Relaxed structures: R-3c LaAlO3(01-12) on P-3m1 CaMg2As2(0001)

3 cells of LaAlO3(01-12) on 5 of CaMg2As2(0001), with [2-201] along [1-100]; the film is strained by −0.7% and −4.4% in the plane and +2.2% along its normal. The learned potential PET-MAD placed the film on the substrate, for up to three pairs of terminations. DFT then relaxed up to 6 Å on each side of the interface, with the rest of the substrate held and the rest of the film rigid, and the same atoms of each slab alone.

The strained slab of R-3c LaAlO3(01-12) alone (30 Al, 30 La and 90 O atoms), relaxed in r2SCAN+rVV10:
150
Lattice="0 7.5092 0 -10.8386 -3.7546 0 0 0 33.6" pbc="T T F"
O -5.326 -1.064 7.079
O -8.937 2.689 7.08
O -1.712 2.69 7.079
La -10.419 -3.26 7.37
La -6.807 0.496 7.37
La -3.193 4.25 7.37
O -10.441 -1.363 8.853
Al -5.061 -1.297 8.896
O -6.829 2.391 8.855
Al -8.674 2.458 8.898
Al -1.448 2.458 8.897
O -3.216 6.146 8.853
O -8.649 0.553 8.988
O -1.423 0.553 8.987
O -5.036 4.308 8.987
O -6.918 -1.225 9.168
O -5.091 0.635 9.158
O -10.531 2.529 9.168
O -3.305 2.53 9.168
O -8.704 4.39 9.158
O -1.478 4.39 9.158
Al -8.713 -1.267 9.261
Al -5.1 2.488 9.261
Al -1.488 6.242 9.261
La -10.513 0.621 10.929
La -3.288 0.621 10.929
La -6.9 4.376 10.929
La -10.502 -3.168 11.025
O -4.959 -1.337 10.953
La -6.889 0.586 11.024
O -8.572 2.418 10.954
O -1.346 2.418 10.953
La -3.276 4.341 11.024
O -8.814 -1.202 11.051
O -5.2 2.553 11.051
O -1.588 6.307 11.051
O -6.883 -1.399 12.801
O -10.495 2.356 12.801
O -3.27 2.356 12.801
Al -5.072 -1.27 12.917
O -5.193 0.605 12.87
Al -8.685 2.485 12.917
Al -1.459 2.485 12.917
O -8.806 4.359 12.87
O -1.581 4.359 12.87
Al -8.693 -1.271 12.953
O -10.496 -1.148 13.032
O -8.578 0.608 13.008
O -1.352 0.608 13.008
Al -5.08 2.484 12.953
O -6.884 2.607 13.032
O -4.965 4.363 13.008
Al -1.467 6.238 12.953
O -3.271 6.361 13.032
La -10.495 -3.128 14.873
O -8.599 -1.335 14.865
O -5.16 -1.193 14.865
La -10.486 0.603 14.857
La -6.883 0.626 14.873
La -3.26 0.603 14.857
O -4.987 2.419 14.865
O -8.773 2.562 14.865
O -1.547 2.562 14.865
La -6.873 4.358 14.857
La -3.27 4.381 14.873
O -1.374 6.174 14.865
O -10.488 -1.378 16.697
O -8.792 0.618 16.723
O -1.567 0.618 16.723
O -6.875 2.376 16.697
O -5.179 4.372 16.723
O -3.262 6.131 16.697
Al -8.682 -1.26 16.797
Al -5.069 -1.26 16.797
Al -8.682 2.494 16.797
Al -5.069 2.494 16.797
Al -1.456 2.494 16.797
Al -1.456 6.249 16.797
O -6.877 -1.141 16.895
O -4.958 0.615 16.871
O -10.49 2.614 16.895
O -3.264 2.614 16.895
O -8.571 4.37 16.871
O -1.345 4.37 16.871
La -10.479 -3.144 18.721
O -4.98 -1.328 18.728
O -8.766 -1.185 18.728
La -10.489 0.633 18.736
La -6.866 0.61 18.721
La -3.263 0.633 18.736
O -8.592 2.427 18.728
O -1.367 2.427 18.728
O -5.153 2.569 18.728
La -6.876 4.388 18.736
La -3.253 4.365 18.721
O -1.54 6.324 18.728
O -6.868 -1.371 20.56
O -5.173 0.625 20.586
O -10.481 2.384 20.56
O -3.255 2.384 20.56
O -8.785 4.379 20.586
O -1.56 4.379 20.586
Al -8.675 -1.253 20.66
Al -5.062 -1.253 20.66
O -8.564 0.623 20.734
O -1.338 0.623 20.734
Al -8.675 2.501 20.66
Al -5.062 2.501 20.66
Al -1.449 2.501 20.66
O -4.951 4.377 20.734
Al -1.45 6.256 20.66
O -10.483 -1.134 20.758
O -6.87 2.621 20.758
O -3.257 6.376 20.758
O -8.568 -1.325 22.533
O -4.955 2.429 22.533
O -1.343 6.184 22.533
La -10.476 -3.116 22.564
O -5.162 -1.181 22.627
La -6.863 0.638 22.564
O -8.775 2.573 22.627
O -1.549 2.573 22.627
La -3.25 4.393 22.564
La -10.461 0.603 22.651
La -3.235 0.603 22.651
La -6.848 4.357 22.651
Al -8.649 -1.265 24.323
Al -5.037 2.49 24.323
Al -1.424 6.244 24.323
O -10.447 -1.326 24.433
O -8.669 0.593 24.428
O -1.444 0.593 24.428
O -6.834 2.428 24.433
O -5.057 4.347 24.428
O -3.221 6.183 24.433
O -5.083 0.675 24.596
O -8.696 4.43 24.596
O -1.47 4.43 24.596
Al -5.084 -1.212 24.677
O -6.918 -1.145 24.703
Al -8.697 2.542 24.677
Al -1.471 2.542 24.677
O -10.53 2.61 24.703
O -3.305 2.61 24.703
La -10.596 -2.99 26.223
La -6.983 0.765 26.223
La -3.37 4.52 26.223
O -4.838 -1.457 26.501
O -8.451 2.298 26.501
O -1.225 2.298 26.501
